Relaxed point defects in Ag2CdSiTe2Se2 (C2)

Each is one defect in a periodic cell, named by the atoms that it adds and removes. Nearby atoms may have rearranged, and its site needn't be the most stable one. Unless it was free, the lattice is the bulk crystal's, which may come from another functional.

One Te vacancy (Ag16Cd8Se16Si8Te15), relaxed in r2SCAN+rVV10:
63
Lattice="0 -12.0889 0 10.9864 0 5.5336 -16.0948 18.1334 5.3336" pbc="T T T"
Cd 0.06 -3.097 0.143
Te -2.03 -7.406 0.935
Te -2.013 -1.267 0.896
Ag 2.799 -6.269 1.535
Ag -4.128 2.942 1.543
Ag -4.072 -3.023 1.55
Ag 2.624 0.159 1.605
Se 0.672 -4.796 2.18
Se 0.554 1.634 2.35
Si 5.486 -8.859 2.806
Si -1.206 0.205 2.807
Si -1.111 -6.065 2.895
Se -2.935 -4.667 3.348
Se -9.829 10.499 3.287
Se 3.676 -1.589 3.352
Se -3.038 1.435 3.446
Se 3.588 -7.787 3.487
Ag -5.2 -0.121 3.821
Ag -5.125 6.023 3.856
Ag 1.724 -3.224 4.042
Ag 0.276 3.657 4.171
Te -7.236 1.715 4.416
Te -7.137 7.824 4.536
Te -0.339 -1.36 4.6
Te 6.31 -4.309 4.692
Te 6.332 1.701 4.659
Cd -9.26 6.053 5.311
Cd 4.133 -5.999 5.444
Cd 4.05 0.163 5.398
Ag -1.048 5.669 5.393
Cd -16.03 9.031 5.361
Cd -9.297 12.113 5.403
Cd -2.49 9.078 5.476
Cd -2.344 2.954 5.553
Te 1.973 2.065 6.098
Te -4.533 4.66 6.228
Te -11.343 7.796 6.205
Te -11.413 13.816 6.234
Te -4.607 10.797 6.271
Te 1.941 -4.478 6.453
Ag 0.367 -0.005 6.901
Ag -6.621 2.881 6.859
Ag -6.674 9.058 6.97
Se 4.698 -1.564 7.432
Se -8.722 4.418 7.435
Se -1.858 7.212 7.406
Se -8.775 10.539 7.549
Se -1.853 1.378 7.644
Se 4.762 4.475 7.556
Si 2.943 -2.869 8.142
Si -10.567 15.302 8.11
Si 2.869 3.306 8.155
Si -3.779 6.133 8.155
Si -3.743 12.255 8.172
Se 1.112 4.646 8.655
Se -5.572 7.432 8.759
Se -5.565 13.507 8.817
Ag -0.887 8.88 9.211
Ag -7.732 5.965 9.323
Ag -0.863 3.133 9.433
Ag -7.706 12.074 9.439
Te -2.9 10.673 9.976
Te -3 4.764 10.14
